Relaxed structures: P-3m1 SrMg2As2(0001) on Fd-3m Ge(110)

5 cells of SrMg2As2(0001) on 4 of Ge(110), with [1-100] along [1-10]; the film is strained by +5.0% and +2.8% in the plane and −2.1% along its normal. The learned potential PET-MAD placed the film on the substrate, for up to three pairs of terminations. DFT then relaxed up to 6 Å on each side of the interface, with the rest of the substrate held and the rest of the film rigid, and the same atoms of each slab alone.

The interface (30 As, 88 Ge, 8 H, 30 Mg and 15 Sr atoms), relaxed in r2SCAN+rVV10:
171
Lattice="-8.0016 0 0 -4.0008 -11.316 0 0 0 56" pbc="T T F"
H -7.991 -9.374 6.526
H -3.99 -9.374 6.526
H -10.001 -6.181 6.522
H -6 -6.181 6.522
H -7.991 -3.716 6.526
H -3.99 -3.716 6.526
H -6 -0.522 6.522
H -1.999 -0.522 6.522
Ge -7.998 -8.464 7.768
Ge -3.997 -8.464 7.768
Ge -9.998 -7.087 7.768
Ge -5.997 -7.087 7.768
Ge -7.998 -2.807 7.768
Ge -3.997 -2.807 7.768
Ge -5.997 -1.429 7.768
Ge -1.997 -1.429 7.768
Ge -9.998 -11.315 9.74
Ge -5.998 -11.315 9.74
Ge -7.998 -9.898 9.739
Ge -3.997 -9.898 9.739
Ge -9.998 -5.657 9.74
Ge -5.998 -5.657 9.74
Ge -7.998 -4.24 9.739
Ge -3.997 -4.24 9.739
Ge -8 -8.487 11.742
Ge -3.999 -8.487 11.742
Ge -9.999 -7.07 11.742
Ge -5.999 -7.07 11.742
Ge -8 -2.829 11.742
Ge -3.999 -2.829 11.742
Ge -5.999 -1.412 11.742
Ge -1.998 -1.412 11.742
Ge -8.002 -9.902 13.742
Ge -4.001 -9.902 13.742
Ge -6.001 -5.658 13.742
Ge -2 -5.658 13.742
Ge -8.002 -4.244 13.742
Ge -4.001 -4.244 13.742
Ge -6.001 0 13.742
Ge -2 0 13.742
Ge -8.002 -8.487 15.743
Ge -4.001 -8.487 15.743
Ge -10.002 -7.073 15.743
Ge -6.001 -7.073 15.743
Ge -8.002 -2.829 15.743
Ge -4.001 -2.829 15.743
Ge -6.001 -1.414 15.743
Ge -2 -1.414 15.743
Ge -8.002 -9.902 17.743
Ge -4.001 -9.902 17.743
Ge -6.001 -5.658 17.743
Ge -2 -5.658 17.743
Ge -8.002 -4.244 17.743
Ge -4.001 -4.244 17.743
Ge -6.001 0 17.743
Ge -2 0 17.743
Ge -8.002 -8.487 19.744
Ge -4.001 -8.487 19.744
Ge -10.002 -7.073 19.744
Ge -6.001 -7.073 19.744
Ge -8.002 -2.829 19.744
Ge -4.001 -2.829 19.744
Ge -6.001 -1.414 19.744
Ge -2 -1.414 19.744
Ge -8.002 -9.902 21.744
Ge -4.001 -9.902 21.744
Ge -6.001 -5.658 21.744
Ge -2 -5.658 21.744
Ge -8.002 -4.244 21.744
Ge -4.001 -4.244 21.744
Ge -6.001 0 21.744
Ge -2 0 21.744
Ge -7.986 -8.45 23.732
Ge -4.036 -8.43 23.702
Ge -7.986 -2.848 23.735
Ge -5.982 -1.466 23.664
Ge -10.017 -7.043 23.768
Ge -6.006 -6.996 23.82
Ge -3.983 -2.853 23.81
Ge -1.981 -1.425 23.777
Ge -8.009 -9.952 25.639
Ge -3.933 -9.914 25.599
Ge -6.001 -0.038 25.592
Ge -2.013 -5.509 25.761
Ge -7.98 -4.162 25.788
Ge -1.967 -0.002 25.815
Ge -5.981 -5.599 25.91
Ge -4.047 -4.101 25.98
Ge -9.911 -7.345 27.292
Ge -7.949 -8.676 27.718
Ge -6.265 -1.1 27.726
Ge -3.882 -8.719 27.765
Ge -5.895 -7.311 27.762
Ge -7.891 -2.958 27.9
Ge -1.894 -1.408 27.934
Ge -4.304 -2.468 27.982
Mg -11.12 -10.743 29.495
Mg -6.955 -4.886 29.699
Mg -7.172 -9.589 29.999
Mg -2.525 -3.083 30.041
Mg -2.736 -7.401 30.057
As -1.582 -0.458 30.334
As -5.607 -7.209 30.385
As -5.099 -3.018 30.429
As -9.388 -5.206 30.807
As -9.568 -9.51 31.178
Sr -4.097 -5.107 32.512
Sr -8.066 -2.782 32.481
Sr -4.219 -0.606 32.453
Sr -4.192 -9.572 32.629
Sr -8.124 -7.275 32.62
As -6.804 -9.596 34.416
As -6.788 -5.029 34.413
As -2.796 -2.783 34.391
As -6.833 -0.558 34.414
As -2.838 -7.315 34.455
Mg -9.473 -9.582 35.203
Mg -5.472 -7.319 35.203
Mg -9.473 -5.056 35.203
Mg -5.472 -2.792 35.203
Mg -1.471 -0.529 35.203
Mg -6.816 -9.584 37.097
Mg -2.815 -7.321 37.097
Mg -6.816 -5.058 37.097
Mg -2.815 -2.795 37.097
Mg -6.816 -0.531 37.097
As -9.476 -9.583 37.88
As -5.475 -7.32 37.88
As -9.476 -5.057 37.88
As -5.475 -2.793 37.88
As -1.474 -0.53 37.88
Sr -4.143 -9.585 39.767
Sr -8.144 -7.322 39.767
Sr -4.143 -5.058 39.767
Sr -8.144 -2.795 39.767
Sr -4.143 -0.532 39.767
As -6.814 -9.582 41.653
As -2.813 -7.319 41.653
As -6.814 -5.055 41.653
As -2.813 -2.792 41.653
As -6.814 -0.529 41.653
Mg -9.473 -9.582 42.435
Mg -5.472 -7.319 42.435
Mg -9.473 -5.056 42.435
Mg -5.472 -2.792 42.435
Mg -1.471 -0.529 42.435
Mg -6.816 -9.584 44.329
Mg -2.815 -7.321 44.329
Mg -6.816 -5.058 44.329
Mg -2.815 -2.795 44.329
Mg -6.816 -0.531 44.329
As -9.476 -9.583 45.113
As -5.475 -7.32 45.113
As -9.476 -5.057 45.113
As -5.475 -2.793 45.113
As -1.474 -0.53 45.113
Sr -4.144 -9.584 46.973
Sr -8.145 -7.321 46.973
Sr -4.144 -5.057 46.973
Sr -8.145 -2.794 46.973
Sr -4.144 -0.531 46.973
As -6.829 -9.583 48.933
As -2.829 -7.32 48.933
As -6.829 -5.057 48.933
As -2.829 -2.794 48.933
As -6.829 -0.53 48.933
Mg -9.489 -9.58 49.455
Mg -5.488 -7.317 49.455
Mg -9.489 -5.054 49.455
Mg -5.488 -2.791 49.455
Mg -1.487 -0.527 49.455

The strained slab of P-3m1 SrMg2As2(0001) alone (30 As, 30 Mg and 15 Sr atoms), relaxed in r2SCAN+rVV10:
75
Lattice="-8.0016 0 0 -4.0008 -11.316 0 0 0 33.6" pbc="T T F"
Mg -6.785 -9.444 7.108
Mg -2.784 -7.181 7.108
Mg -6.785 -4.918 7.108
Mg -2.784 -2.654 7.108
Mg -6.785 -0.391 7.108
As -9.444 -9.445 7.634
As -5.444 -7.181 7.634
As -9.444 -4.918 7.634
As -5.444 -2.655 7.634
As -1.443 -0.392 7.634
Sr -4.122 -9.445 9.593
Sr -8.123 -7.181 9.593
Sr -4.122 -4.918 9.593
Sr -8.123 -2.655 9.593
Sr -4.122 -0.392 9.593
As -6.791 -9.445 11.453
As -2.791 -7.182 11.453
As -6.791 -4.919 11.453
As -2.791 -2.655 11.453
As -6.791 -0.392 11.453
Mg -9.452 -9.444 12.239
Mg -5.451 -7.181 12.239
Mg -9.452 -4.918 12.239
Mg -5.451 -2.654 12.239
Mg -1.45 -0.391 12.239
Mg -6.794 -9.446 14.133
Mg -2.793 -7.183 14.133
Mg -6.794 -4.92 14.133
Mg -2.793 -2.656 14.133
Mg -6.794 -0.393 14.133
As -9.454 -9.445 14.917
As -5.454 -7.182 14.917
As -9.454 -4.919 14.917
As -5.454 -2.655 14.917
As -1.453 -0.392 14.917
Sr -4.122 -9.447 16.804
Sr -8.123 -7.184 16.804
Sr -4.122 -4.92 16.804
Sr -8.123 -2.657 16.804
Sr -4.122 -0.394 16.804
As -6.792 -9.444 18.69
As -2.792 -7.181 18.69
As -6.792 -4.917 18.69
As -2.792 -2.654 18.69
As -6.792 -0.391 18.69
Mg -9.452 -9.444 19.472
Mg -5.451 -7.181 19.472
Mg -9.452 -4.918 19.472
Mg -5.451 -2.654 19.472
Mg -1.45 -0.391 19.472
Mg -6.794 -9.446 21.366
Mg -2.793 -7.183 21.366
Mg -6.794 -4.92 21.366
Mg -2.793 -2.656 21.366
Mg -6.794 -0.393 21.366
As -9.454 -9.445 22.15
As -5.454 -7.182 22.15
As -9.454 -4.919 22.15
As -5.454 -2.655 22.15
As -1.453 -0.392 22.15
Sr -4.123 -9.446 24.01
Sr -8.124 -7.183 24.01
Sr -4.123 -4.919 24.01
Sr -8.124 -2.656 24.01
Sr -4.123 -0.393 24.01
As -6.808 -9.445 25.97
As -2.807 -7.182 25.97
As -6.808 -4.919 25.97
As -2.807 -2.656 25.97
As -6.808 -0.393 25.97
Mg -9.467 -9.442 26.492
Mg -5.466 -7.179 26.492
Mg -9.467 -4.916 26.492
Mg -5.467 -2.653 26.492
Mg -1.466 -0.389 26.492
